Relaxed structures from a DFT study of the etch step (*N)2(*NH)Si(OH) + HCl(g) → (*N)(*NH)SiCl(OH) + *NH (HCl breaking the Si-N back bond (to *N)) on β-Si3N4(0001) with 6.0 OH and 6.0 NH per nm²

They can include metastable forms, forms that only their symmetry keeps from distorting, and reference structures, such as a clean host or a free molecule. Many lattices were held, and may come from another functional. Learned potentials proposed many of the starting structures, and made any amorphous part.

A slab (1 Cl, 37 H, 60 N, 9 O and 45 Si atoms), relaxed in r2SCAN+rVV10 with the first 60 atoms held:
152
Lattice="13.1581 0 0 -6.5791 11.3953 0 0 0 25" pbc="T T F"
H 10.907 0.976 6
H 6.859 1.361 6
H 1.971 1.461 6
H 4.328 4.775 6
H 0.28 5.159 6
H 8.55 5.26 6
H -2.251 8.573 6
H 6.859 8.958 6
H 1.971 9.058 6
H 4.546 1.866 6.36
H -0.657 2.727 6.36
H 9.269 3.005 6.359
H -2.033 5.664 6.36
H 5.922 6.525 6.36
H 2.689 6.803 6.359
H 4.546 9.463 6.36
H -0.657 10.323 6.36
H -3.89 10.602 6.359
N 8.772 0 7.197
Si 10.487 0.212 7.197
Si 7.731 1.379 7.197
Si 1.52 2.207 7.197
N -0.203 2.392 7.197
N 4.609 2.426 7.197
N 8.752 2.779 7.197
N 2.193 3.798 7.197
Si 3.908 4.011 7.197
Si 1.152 5.177 7.197
Si 8.099 6.006 7.197
N -1.97 6.225 7.197
N 6.376 6.191 7.197
N 2.173 6.577 7.197
N -4.386 7.597 7.197
Si -2.672 7.809 7.197
Si 7.731 8.975 7.197
Si 1.52 9.804 7.197
N -0.203 9.989 7.197
N 4.609 10.023 7.197
N -4.406 10.375 7.197
N 4.386 0 8.649
N 10.985 1.02 8.649
N 1.97 1.372 8.649
N 6.783 1.406 8.649
Si 5.059 1.591 8.649
Si -1.152 2.42 8.649
Si 9.251 3.586 8.649
N -2.193 3.799 8.649
N 4.406 4.818 8.649
N 0.203 5.205 8.649
N 8.549 5.171 8.649
Si -1.52 5.389 8.649
Si 5.427 6.218 8.649
Si 2.672 7.384 8.649
N 4.386 7.597 8.649
N -2.173 8.617 8.649
N 1.97 8.969 8.649
N 6.782 9.003 8.649
Si 5.059 9.188 8.649
Si -1.152 10.017 8.649
Si -3.908 11.183 8.649
N 8.773 0 10.119
Si 10.492 0.2 10.098
Si 7.74 1.391 10.098
Si 1.507 2.211 10.099
N -0.22 2.395 10.102
N 4.616 2.409 10.099
N 8.769 2.79 10.1
N 2.193 3.8 10.109
Si 3.913 3.996 10.095
Si 1.16 5.188 10.096
Si 8.086 6.007 10.098
N -1.969 6.205 10.099
N 6.36 6.196 10.098
N 2.184 6.59 10.098
N -4.385 7.597 10.121
Si -2.663 7.795 10.1
Si 7.741 8.987 10.093
Si 1.502 9.806 10.097
N -0.222 9.994 10.101
N 4.611 10.005 10.098
N -4.396 10.39 10.1
N 6.801 1.428 11.548
N 4.417 4.793 11.542
N 0.216 5.227 11.544
N 8.524 5.171 11.549
N 1.943 8.974 11.547
N 6.791 9.011 11.539
N 11.003 0.986 11.553
N 1.951 1.384 11.55
Si 5.079 1.588 11.563
Si -1.156 2.398 11.571
Si 9.249 3.601 11.564
Si -1.503 5.385 11.563
Si 5.414 6.2 11.559
Si 2.659 7.401 11.562
N -2.163 8.59 11.55
Si 5.072 9.176 11.554
Si -1.17 10.004 11.565
Si -3.917 11.205 11.566
N 4.385 0.003 11.66
N -2.187 3.793 11.668
N 4.382 7.592 11.66
N -4.421 10.325 12.941
Si 10.473 0.216 13.019
Si 7.734 1.355 13.014
Si 1.548 2.214 13.023
N -0.16 2.396 12.987
N 4.575 2.45 12.968
N 8.763 2.728 12.968
Si 3.888 4.022 13.007
Si 1.15 5.158 13.007
Si 8.116 6.009 13.017
N -2.018 6.245 12.965
N 6.413 6.212 12.963
N 2.171 6.537 12.969
Si -2.69 7.826 13.023
Si 7.739 8.953 12.987
Si 1.53 9.813 13.014
N -0.169 10.018 12.968
N 4.57 10.024 12.978
N 2.193 3.806 13.105
N 2.197 11.39 13.137
N 8.767 7.593 13.154
H 4.12 1.83 13.641
H 9.532 2.637 13.634
H -0.46 3.122 13.642
H -2.473 5.624 13.636
H 2.944 6.436 13.629
H 6.093 6.905 13.64
H 4.045 9.407 13.603
H -0.48 10.722 13.64
H -3.77 10.397 13.719
H 5.935 9.535 14.073
H 11.845 1.397 14.247
H 6.026 1.955 14.246
H 8.448 4.227 14.244
H 1.873 8.034 14.245
O 10.93 1.078 14.324
O 6.754 1.315 14.317
O 2.156 1.477 14.338
O 4.334 4.898 14.312
O 0.171 5.102 14.312
H 5.261 5.181 14.258
O 8.634 5.178 14.321
H -0.551 5.75 14.258
O -2.232 8.673 14.336
H -1.314 8.981 14.277
O 2.068 8.985 14.314
O 6.711 8.958 14.284
H 1.752 0.713 14.778
H 7.388 9.767 15.61
Cl -5.206 10.62 16.446

A slab (1 Cl, 37 H, 60 N, 9 O and 45 Si atoms), relaxed in r2SCAN+rVV10 with the first 60 atoms held:
152
Lattice="13.1581 0 0 -6.5791 11.3953 0 0 0 25" pbc="T T F"
H 10.907 0.976 6
H 6.859 1.361 6
H 1.971 1.461 6
H 4.328 4.775 6
H 0.28 5.159 6
H 8.55 5.26 6
H -2.251 8.573 6
H 6.859 8.958 6
H 1.971 9.058 6
H 4.546 1.866 6.36
H -0.657 2.727 6.36
H 9.269 3.005 6.359
H -2.033 5.664 6.36
H 5.922 6.525 6.36
H 2.689 6.803 6.359
H 4.546 9.463 6.36
H -0.657 10.323 6.36
H -3.89 10.602 6.359
N 8.772 0 7.197
Si 10.487 0.212 7.197
Si 7.731 1.379 7.197
Si 1.52 2.207 7.197
N -0.203 2.392 7.197
N 4.609 2.426 7.197
N 8.752 2.779 7.197
N 2.193 3.798 7.197
Si 3.908 4.011 7.197
Si 1.152 5.177 7.197
Si 8.099 6.006 7.197
N -1.97 6.225 7.197
N 6.376 6.191 7.197
N 2.173 6.577 7.197
N -4.386 7.597 7.197
Si -2.672 7.809 7.197
Si 7.731 8.975 7.197
Si 1.52 9.804 7.197
N -0.203 9.989 7.197
N 4.609 10.023 7.197
N -4.406 10.375 7.197
N 4.386 0 8.649
N 10.985 1.02 8.649
N 1.97 1.372 8.649
N 6.783 1.406 8.649
Si 5.059 1.591 8.649
Si -1.152 2.42 8.649
Si 9.251 3.586 8.649
N -2.193 3.799 8.649
N 4.406 4.818 8.649
N 0.203 5.205 8.649
N 8.549 5.171 8.649
Si -1.52 5.389 8.649
Si 5.427 6.218 8.649
Si 2.672 7.384 8.649
N 4.386 7.597 8.649
N -2.173 8.617 8.649
N 1.97 8.969 8.649
N 6.782 9.003 8.649
Si 5.059 9.188 8.649
Si -1.152 10.017 8.649
Si -3.908 11.183 8.649
N 8.774 0.015 10.132
Si 10.499 0.212 10.109
Si 7.731 1.402 10.101
Si 1.509 2.203 10.101
N -0.219 2.409 10.123
N 4.6 2.418 10.091
N 8.772 2.789 10.099
N 2.177 3.802 10.143
Si 3.894 4.003 10.105
Si 1.154 5.196 10.105
Si 8.082 5.99 10.102
N -1.971 6.204 10.094
N 6.349 6.157 10.109
N 2.181 6.595 10.093
N 8.767 7.574 10.115
Si -2.674 7.793 10.093
Si 7.746 8.965 10.089
Si 1.505 9.82 10.09
N -0.217 9.994 10.096
N 4.617 10.017 10.099
N -4.347 10.32 10.064
N 1.965 1.28 11.451
N 6.772 1.454 11.546
N 8.559 5.171 11.542
Si 2.691 7.439 11.523
N -2.16 8.58 11.545
N 1.944 8.99 11.539
N 6.802 9.003 11.534
Si -3.893 11.137 11.529
N 10.999 1.006 11.586
Si 5.04 1.592 11.555
Si -1.118 2.408 11.614
Si 9.26 3.599 11.559
N 4.329 4.804 11.583
N 0.21 5.274 11.565
Si -1.522 5.387 11.557
Si 5.402 6.181 11.572
N 4.4 7.6 11.625
Si 5.096 9.18 11.552
Si -1.166 9.991 11.556
N -2.182 11.384 11.644
N -2.174 3.788 11.67
H 1.255 1.347 12.181
N 6.421 6.151 12.927
N 2.237 6.606 12.941
N -4.418 10.29 12.904
Si 10.426 0.188 12.995
Si 7.701 1.372 13.005
N 4.458 2.438 12.95
N 8.758 2.722 12.957
Si 3.787 4.013 13.034
Si 1.117 5.339 13.035
Si 8.104 5.998 13.009
N -2.051 6.237 12.963
Si -2.717 7.833 13.015
Si 7.716 8.936 13.015
Si 1.514 9.805 13.011
N -0.183 9.997 12.969
N 4.547 10.029 12.955
N -0.173 2.283 13.075
N 8.756 7.576 13.14
N 2.152 11.393 13.145
N 2.069 3.932 13.373
H 3.929 1.784 13.527
H 9.518 2.658 13.631
H -2.558 5.613 13.594
H 3.029 6.485 13.57
H 4.128 9.384 13.624
H -0.496 10.709 13.631
H -0.846 1.861 13.734
H -3.847 10.452 13.725
H 5.95 6.323 13.808
H -0.72 6.017 14.003
H 5.943 1.956 14.178
Si 1.065 2.786 14.156
H -1.31 8.968 14.245
O 10.908 1.06 14.32
O 6.704 1.356 14.299
H 8.392 4.232 14.26
O 4.384 4.895 14.306
O 8.629 5.172 14.321
O 0.119 5.578 14.307
H 1.88 8.046 14.253
O -2.224 8.652 14.333
O 6.764 8.945 14.336
O 2.046 9.001 14.33
H 6.091 9.639 14.289
Cl 2.208 1.25 14.946
H 3.925 4.726 15.135
H 10.546 0.794 15.171
H 0.022 4.163 15.467
O 0.39 3.267 15.555

A slab (1 Cl, 37 H, 60 N, 9 O and 45 Si atoms), relaxed in r2SCAN+rVV10 with the first 60 atoms held:
152
Lattice="13.1581 0 0 -6.5791 11.3953 0 0 0 25" pbc="T T F"
H 10.907 0.976 6
H 6.859 1.361 6
H 1.971 1.461 6
H 4.328 4.775 6
H 0.28 5.159 6
H 8.55 5.26 6
H -2.251 8.573 6
H 6.859 8.958 6
H 1.971 9.058 6
H 4.546 1.866 6.36
H -0.657 2.727 6.36
H 9.268 3.005 6.359
H -2.033 5.664 6.36
H 5.922 6.525 6.36
H 2.69 6.803 6.359
H 4.546 9.463 6.36
H -0.657 10.323 6.36
H -3.89 10.602 6.359
N 8.772 0 7.197
Si 10.487 0.212 7.197
Si 7.731 1.378 7.197
Si 1.52 2.207 7.197
N -0.203 2.392 7.197
N 4.609 2.426 7.197
N 8.752 2.779 7.197
N 2.193 3.798 7.197
Si 3.908 4.011 7.197
Si 1.152 5.177 7.197
Si 8.099 6.006 7.197
N -1.97 6.225 7.197
N 6.376 6.19 7.197
N 2.173 6.577 7.197
N -4.386 7.597 7.197
Si -2.672 7.809 7.197
Si 7.731 8.975 7.197
Si 1.52 9.804 7.197
N -0.203 9.989 7.197
N 4.609 10.023 7.197
N -4.406 10.375 7.197
N 4.386 0 8.649
N 10.985 1.02 8.649
N 1.97 1.372 8.649
N 6.782 1.406 8.649
Si 5.059 1.591 8.649
Si -1.152 2.42 8.649
Si 9.251 3.586 8.649
N -2.193 3.798 8.649
N 4.406 4.818 8.649
N 0.203 5.205 8.649
N 8.549 5.171 8.649
Si -1.52 5.39 8.649
Si 5.427 6.218 8.649
Si 2.672 7.384 8.649
N 4.386 7.597 8.649
N -2.173 8.617 8.649
N 1.97 8.969 8.649
N 6.782 9.003 8.649
Si 5.059 9.188 8.649
Si -1.152 10.017 8.649
Si -3.908 11.183 8.649
N 8.774 0.015 10.133
Si 10.498 0.216 10.11
Si 7.73 1.401 10.101
Si 1.51 2.206 10.1
N -0.219 2.413 10.123
N 4.6 2.414 10.09
N 8.771 2.789 10.1
N 2.18 3.805 10.143
Si 3.898 4.001 10.104
Si 1.155 5.197 10.107
Si 8.075 5.988 10.103
N -1.974 6.202 10.095
N 6.346 6.162 10.108
N 2.186 6.596 10.096
N 8.766 7.571 10.12
Si -2.675 7.792 10.093
Si 7.747 8.965 10.087
Si 1.506 9.819 10.091
N -0.217 9.991 10.097
N 4.617 10.021 10.098
N -4.346 10.319 10.065
N 1.966 1.282 11.447
N 6.772 1.454 11.546
Si 2.692 7.437 11.53
N -2.165 8.58 11.546
N 1.947 8.99 11.54
N 6.802 9.009 11.532
Si 5.095 9.188 11.549
Si -3.891 11.142 11.528
N 11.001 1.01 11.586
Si 5.038 1.592 11.557
Si -1.114 2.412 11.617
Si 9.257 3.595 11.563
N 4.349 4.795 11.577
N 8.52 5.156 11.553
N 0.212 5.277 11.567
Si -1.519 5.387 11.559
Si 5.393 6.184 11.568
N 4.405 7.607 11.631
Si -1.166 9.989 11.557
N -2.18 11.382 11.644
N -2.178 3.791 11.671
H 1.27 1.364 12.188
N 4.461 2.438 12.947
N 2.246 6.605 12.946
N -4.416 10.301 12.909
Si 10.426 0.193 12.996
Si 7.698 1.368 13.007
N 8.756 2.721 12.964
Si 1.124 5.34 13.041
Si 8.1 6.001 13.014
N -2.061 6.237 12.958
N 6.396 6.195 12.969
Si -2.721 7.831 13.015
Si 7.725 8.952 13.005
Si 1.515 9.803 13.012
N -0.182 9.991 12.971
N 4.548 10.031 12.957
N -0.164 2.29 13.073
Si 3.792 4.016 13.051
N 8.747 7.58 13.14
N 2.153 11.392 13.14
N 2.076 3.938 13.37
H 3.946 1.789 13.543
H 9.524 2.64 13.629
H -2.553 5.611 13.599
H 3.025 6.471 13.59
H 6.093 6.906 13.637
H 4.1 9.388 13.611
H -0.497 10.698 13.637
H -0.834 1.867 13.733
H -3.844 10.465 13.729
H -0.713 6.024 14.011
H 5.943 1.941 14.199
Si 1.076 2.796 14.164
H 8.425 4.219 14.237
H 5.286 5.137 14.205
O 10.907 1.068 14.317
O 6.707 1.344 14.303
O 4.358 4.87 14.327
O 8.623 5.167 14.319
O 0.122 5.581 14.308
H 1.89 8.055 14.282
O -2.237 8.649 14.336
O 6.743 8.913 14.31
H -1.319 8.956 14.263
O 2.058 9.011 14.333
H 6.057 9.596 14.264
Cl 2.205 1.248 14.942
H 10.56 0.799 15.173
H 0.039 4.168 15.492
O 0.38 3.261 15.555
